Relaxed structures: amorphous Co82B13Cr5

A learned potential made each cell by melting and quenching, and DFT then relaxed it at 0 K.

A cell of the glass, with its volume free (B13Co81Cr5), relaxed in r2SCAN:
99
Lattice="10.0725 0 0 0 10.0725 0 0 0 10.0725" pbc="T T T"
Co 0.796 3.294 0.013
Co 0.528 0.841 0.791
Co 6.268 0.786 0.865
Co 3.108 3.993 0.886
Co 7.59 5.46 0.89
B 9.611 4.633 0.969
Co 5.998 7.188 1.01
Co 2.088 7.636 0.978
Co 3.8 1.22 1.217
Co 7.968 8.751 1.175
Co 9.73 6.687 1.346
Co 4.299 8.998 1.291
Co 3.734 6.276 1.66
Co 8.401 0.872 1.809
B 5.454 2.395 1.818
Co 5.367 4.506 1.906
Co 9.641 2.795 1.953
Co 7.372 3.128 2.043
Co 1.856 2.164 2.271
Co 1.359 4.542 2.302
Co 10.061 8.779 2.322
Co 2.156 9.768 2.272
Co 6.115 9.021 2.748
Co 7.789 7.111 2.757
B 7.088 5.046 2.931
Co 3.944 2.911 3.023
Co 9.118 5.028 2.952
Co 5.617 6.557 3.309
Cr 1.513 6.732 3.341
Co 3.532 7.994 3.317
Co 4.28 0.34 3.4
Co 0.18 0.802 3.379
Co 6.266 1.479 3.476
Co 8.163 9.511 3.618
Co 3.671 5.251 3.776
B 7.955 3.681 3.998
Co 0.211 3.179 4.09
Co 5.862 4.107 4.356
Co 9.417 7.369 4.354
Co 1.298 8.934 4.387
Co 2.383 1.186 4.467
Co 8.347 1.731 4.515
Co 2.371 3.575 4.655
Co 5.138 8.644 4.841
B 3.176 9.41 4.799
Co 7.641 5.66 4.872
Co 0.312 5.343 5.019
Co 4.505 2.144 5.11
Co 7.249 7.942 5.166
Co 5.13 6.301 5.534
Co 9.28 9.466 5.629
Co 6.802 0.167 5.665
Cr 0.4 1.553 5.828
Co 2.535 5.594 6
Co 6.573 2.473 6.104
B 0.916 3.656 6.111
Cr 8.799 3.805 6.07
Co 3.214 7.812 6.067
Co 4.29 4.116 6.242
Co 0.835 7.388 6.181
Cr 4.272 0.233 6.445
Co 1.801 9.701 6.613
B 6.73 6.746 6.707
Co 2.388 2.297 6.829
Co 8.725 6.535 6.922
Co 6.603 4.718 6.985
Co 8.593 1.202 7.179
Co 5.354 8.281 7.281
Co 0.794 5.234 7.477
Co 7.611 8.769 7.472
Co 4.497 2.32 7.729
Co 4.213 6.116 7.68
Co 9.902 8.824 7.776
Co 0.099 2.993 7.895
B 7.953 3.091 7.899
B 3.379 8.936 7.908
B 2.857 0.657 8.01
B 5.01 4.223 8.235
Cr 6.581 1.251 8.386
Co 2.012 7.416 8.36
Co 0.704 0.829 8.481
Co 2.815 4.264 8.5
B 0.088 6.829 8.529
Co 6.468 6.475 8.685
Co 8.935 4.945 8.965
Co 4.539 0.229 9.134
Co 6.792 3.921 9.345
Co 8.544 0.035 9.413
Co 8.411 7.406 9.381
Co 4.214 7.758 9.433
Co 2.61 2.033 9.47
Co 6.371 8.903 9.514
B 3.021 6.122 9.623
Co 8.623 2.363 9.76
Co 2.412 9.613 9.788
Co 4.858 5.32 9.877
Co 1.14 5.604 9.948
Co 4.936 2.774 9.961
Co 0.287 8.661 10.039

A cell of the glass, with its volume free (B13Co83Cr5), relaxed in r2SCAN:
101
Lattice="10.1407 0 0 0 10.1407 0 0 0 10.1407" pbc="T T T"
Co 2.081 4.702 0.149
Co 6.836 9.257 0.133
Co 2.212 0.771 0.229
Co 4.628 5.084 0.411
Co 0.402 2.514 0.513
Co 6.033 3.048 0.528
Co 9.704 5.145 0.451
Co 3.21 6.877 0.867
Co 7.671 7.061 0.938
Co 4.592 8.981 0.87
Co 0.161 0.184 1.135
Co 8.112 1.62 1.245
Cr 3.417 2.811 1.17
Co 5.992 0.796 1.575
Co 2.035 8.814 1.727
Co 9.939 7.914 1.787
Co 6.7 5.003 1.85
Co 8.305 9.566 1.928
Co 8.615 3.733 1.967
Co 1.375 6.217 2.044
B 4.997 3.92 2.13
Co 5.22 6.801 2.053
Co 3.805 0.552 2.225
Co 0.996 3.915 2.246
Co 1.757 1.369 2.606
Co 3.242 4.858 2.553
Co 6.296 8.742 2.72
Co 9.226 5.938 2.82
Co 9.684 1.879 2.926
Co 6.495 2.731 2.929
B 7.219 6.671 2.889
B 4.207 8.779 2.865
Co 3.362 7.044 3.496
Co 4.166 2.67 3.676
Cr 0.101 9.788 3.739
Co 7.725 0.614 3.903
Co 8.466 8.012 3.87
Co 5.353 0.62 3.966
Co 5.208 4.878 3.967
Co 0.922 7.523 4.022
Co 2.554 9.474 3.973
B 8.15 2.732 4.115
Co 9.784 3.991 4.133
Co 7.546 4.779 4.084
Co 1.91 3.001 4.366
Co 1.611 5.337 4.408
Co 6.128 7.006 4.5
B 6.81 8.958 4.645
B 1.554 0.943 4.741
B 3.397 4.414 4.721
Co 4.59 8.734 4.96
B 2.698 7.804 5.226
Co 9.72 1.78 5.315
Co 6.444 2.356 5.341
Co 9.31 6.083 5.401
Co 3.516 1.089 5.459
B 9.842 8.072 5.521
Co 4.005 6.15 5.744
Co 8.831 9.815 5.859
Co 8.345 3.654 6.085
Co 4.783 3.73 6.169
Co 7.794 7.78 6.172
Cr 1.377 9.278 6.203
Co 6.392 10.042 6.179
Co 0.457 4.267 6.295
Cr 6.733 5.472 6.257
Co 1.487 6.634 6.404
Co 1.552 2.09 6.519
B 4.414 9.818 6.672
Co 2.672 4.412 6.88
Co 5.654 7.717 6.896
Co 3.393 8.149 7.127
Co 7.876 1.606 7.184
B 3.393 2.422 7.163
Co 5.234 1.548 7.349
Co 0.045 0.678 7.508
Co 9.744 7.726 7.639
Co 6.62 3.538 7.848
Co 2.973 0.514 7.934
Co 8.668 5.222 7.886
Co 5.058 5.562 7.919
Co 7.807 9.515 8.013
Co 9.853 2.963 8.058
B 1.624 7.788 8.058
Co 0.778 5.332 8.388
Co 7.341 7.235 8.501
Co 5.274 9.418 8.492
Co 2.987 6.196 8.635
Cr 4.306 3.393 8.82
Co 1.963 2.691 8.868
Co 0.902 9.473 9.077
Co 6.686 1.346 9.226
Co 9.008 0.905 9.415
B 9.1 6.619 9.374
Co 3.031 8.625 9.397
Co 8.266 3.304 9.632
Co 5.244 7.205 9.602
Co 6.901 5.213 9.661
Co 4.443 1.018 9.85
Co 0.958 7.168 9.923
Co 9.073 8.62 9.852

A cell of the glass, with its volume free (B13Co81Cr5), relaxed in r2SCAN:
99
Lattice="10.0756 0 0 0 10.0756 0 0 0 10.0756" pbc="T T T"
Co 5.469 9.71 0.048
Co 9.186 6.564 0.134
Co 7.296 8.187 0.109
Co 8.179 0.535 0.282
B 0.107 9.992 0.291
Co 3.307 5.527 0.351
Co 4.327 1.707 0.644
Co 0.139 2.088 0.581
Co 6.303 3.374 0.615
Co 5.124 7.405 0.64
B 1.487 8.824 0.82
B 4.163 3.675 0.894
Co 1.402 6.702 0.962
Co 3.397 9.629 1.314
B 8.265 2.217 1.403
Co 8.442 4.574 1.477
Cr 9.289 8.598 1.522
Co 6.376 1.211 1.726
Co 5.408 5.331 1.667
B 7.255 9.409 1.75
Co 0.814 4.336 1.931
Co 2.394 2.231 1.984
Co 7.197 7.013 2.13
Co 0.954 0.202 2.213
Co 3.117 4.417 2.43
Co 3.629 7.001 2.406
Co 5.355 8.993 2.457
Co 9.543 6.501 2.677
Co 8.557 0.599 2.83
Co 5.19 3.222 2.797
Co 0.004 2.405 2.879
Co 1.419 7.979 2.875
Co 7.568 2.978 3.048
Co 4.313 1.119 3.143
Co 6.894 5.106 3.522
Co 1.715 5.766 3.592
Co 3.13 9.346 3.566
Co 7.283 8.855 3.813
Co 9.317 4.597 3.88
Co 9.575 8.669 4.017
Co 6.59 1.06 4.076
Co 1.923 1.291 4.078
Co 5.623 7.194 4.076
B 0.006 0.635 4.244
Co 4.396 5.224 4.21
Co 1.413 3.554 4.364
Co 3.601 3.028 4.721
Co 3.095 7.405 4.731
Co 8.067 6.782 4.84
Co 8.845 2.358 4.904
Co 5.061 9.388 4.866
B 4.878 1.434 5.101
Co 6.069 3.19 5.124
Co 0.47 6.804 5.223
Co 1.441 9.241 5.195
B 6.09 5.492 5.375
Co 8.479 0.133 5.567
Co 7.872 4.452 5.762
Co 2.377 5.281 5.83
Co 3.097 0.875 6.015
Co 0.645 1.42 6.189
Cr 0.092 4.211 6.236
Co 6.814 8.413 6.221
Co 4.608 6.831 6.434
Co 6.349 0.803 6.454
B 8.972 6.123 6.538
Co 4.555 4.566 6.63
Co 9.719 8.552 6.702
Co 2.247 7.547 6.895
Co 4.741 2.295 6.987
Co 2.465 3.128 6.971
Co 4.184 9.046 6.986
Co 6.852 6.109 7.11
Co 8.317 2.142 7.208
Co 1.835 9.66 7.547
Co 0.535 6.317 7.755
Cr 6.597 3.784 7.869
B 1.227 4.422 7.99
Co 7.695 9.8 8.031
B 1.842 1.535 8.058
B 5.628 9.958 8.091
Co 8.757 4.867 8.188
Co 2.814 5.521 8.181
Co 8.364 7.43 8.188
Co 0.226 2.778 8.262
Co 9.9 0.512 8.4
Co 5.831 7.944 8.362
Co 3.835 0.84 8.55
Co 5.027 5.833 8.806
Co 4.499 3.535 8.95
Co 6.276 1.616 9.027
Co 0.657 8.241 9.138
Cr 3.169 8.102 9.325
B 8.967 8.988 9.454
Co 8.348 3.057 9.585
Cr 2.32 3.104 9.685
Co 0.492 4.727 9.833
Co 7.07 5.641 9.811
Co 1.913 0.562 9.894

A cell of the glass, with its volume free (B13Co83Cr5), relaxed in r2SCAN:
101
Lattice="10.1431 0 0 0 10.1431 0 0 0 10.1431" pbc="T T T"
Co 5.033 0.414 0.051
Co 3.849 2.753 0.303
Cr 9.756 4.289 0.287
B 2.919 8.441 0.333
Co 7.56 0.341 0.551
Co 7.144 4.736 0.688
B 6.107 8.969 0.707
Co 2.533 0.318 0.753
Co 1.548 2.607 1.036
Co 2.582 4.856 0.955
Co 0.749 6.677 1.034
Co 0.023 0.555 1.091
Co 6.363 6.991 1.132
Co 6.259 2.251 1.309
Co 8.889 8.66 1.413
Co 4.908 4.563 1.468
Co 3.767 6.787 1.467
Co 4.298 9.011 1.762
Co 8.742 5.902 1.95
Cr 1.463 8.706 2.138
Co 4.291 1.342 2.188
Co 0.763 4.8 2.361
Co 6.529 9.637 2.481
Co 7.803 3.457 2.577
Co 8.43 1.011 2.665
B 2.064 6.488 2.684
Co 1.452 1.137 2.91
Co 2.781 3.327 2.921
B 3.008 9.972 2.952
Co 10.051 2.87 3.102
Co 6.511 5.399 3.103
Co 7.842 7.528 3.198
Co 3.726 5.468 3.449
Co 5.447 7.508 3.406
Co 5.147 3.389 3.451
Co 0.287 6.952 3.586
Co 9.617 9.328 3.59
Co 6.331 1.49 3.801
Co 3.087 7.908 3.819
Co 4.69 9.75 4.089
Co 8.811 5.274 4.215
B 8.386 2.339 4.271
Co 3.75 1.7 4.392
Co 1.168 4.687 4.507
Co 7.025 9.224 4.681
B 5.378 4.872 4.849
Co 2.1 10.09 4.764
Co 9.949 1.075 4.952
Co 1.682 2.52 4.973
Co 7.082 3.751 4.992
Co 6.819 6.375 5.288
Co 8.751 7.693 5.312
Co 2.15 6.481 5.443
B 5.385 8.28 5.4
Co 0.815 8.407 5.438
Co 3.549 4.092 5.466
Co 4.435 6.508 5.488
Co 9.493 3.406 5.62
Co 7.525 1.196 5.728
B 9.096 9.626 5.776
Co 5.288 2.518 5.976
Co 9.959 5.953 6.209
Co 3.462 8.709 6.188
Co 5.445 10.137 6.388
B 8.079 4.811 6.468
Co 3.189 1.074 6.573
Co 1.571 4.508 6.819
Co 5.779 4.909 6.994
Co 7.552 9.172 6.995
Co 1.171 2.278 7.149
Co 7.235 2.918 7.344
Co 1.198 9.969 7.282
Cr 9.194 1.252 7.365
Co 7.854 6.73 7.415
Co 5.558 7.634 7.373
Co 3.455 5.721 7.468
Co 1.706 7.568 7.465
Co 9.616 8.236 7.611
Co 3.81 3.472 7.824
Co 9.561 3.793 7.892
B 3.659 7.649 7.988
Co 4.829 1.467 8.161
B 5.346 9.48 8.318
Co 6.956 0.78 8.444
Co 3.162 9.525 8.631
Co 7.676 4.828 8.654
Cr 0.279 5.978 8.664
Co 2.535 1.658 8.869
Co 1.87 3.992 9.101
B 6.544 6.599 9.102
Co 7.096 8.538 9.209
Co 9.197 9.881 9.187
Co 5.838 3.29 9.283
B 1.081 0.322 9.356
Co 0.202 2.14 9.378
Co 4.877 5.484 9.386
Co 2.603 6.636 9.501
Co 8.077 2.461 9.737
Co 4.77 7.98 9.676
Co 0.976 8.513 9.723
Cr 8.709 6.913 9.844
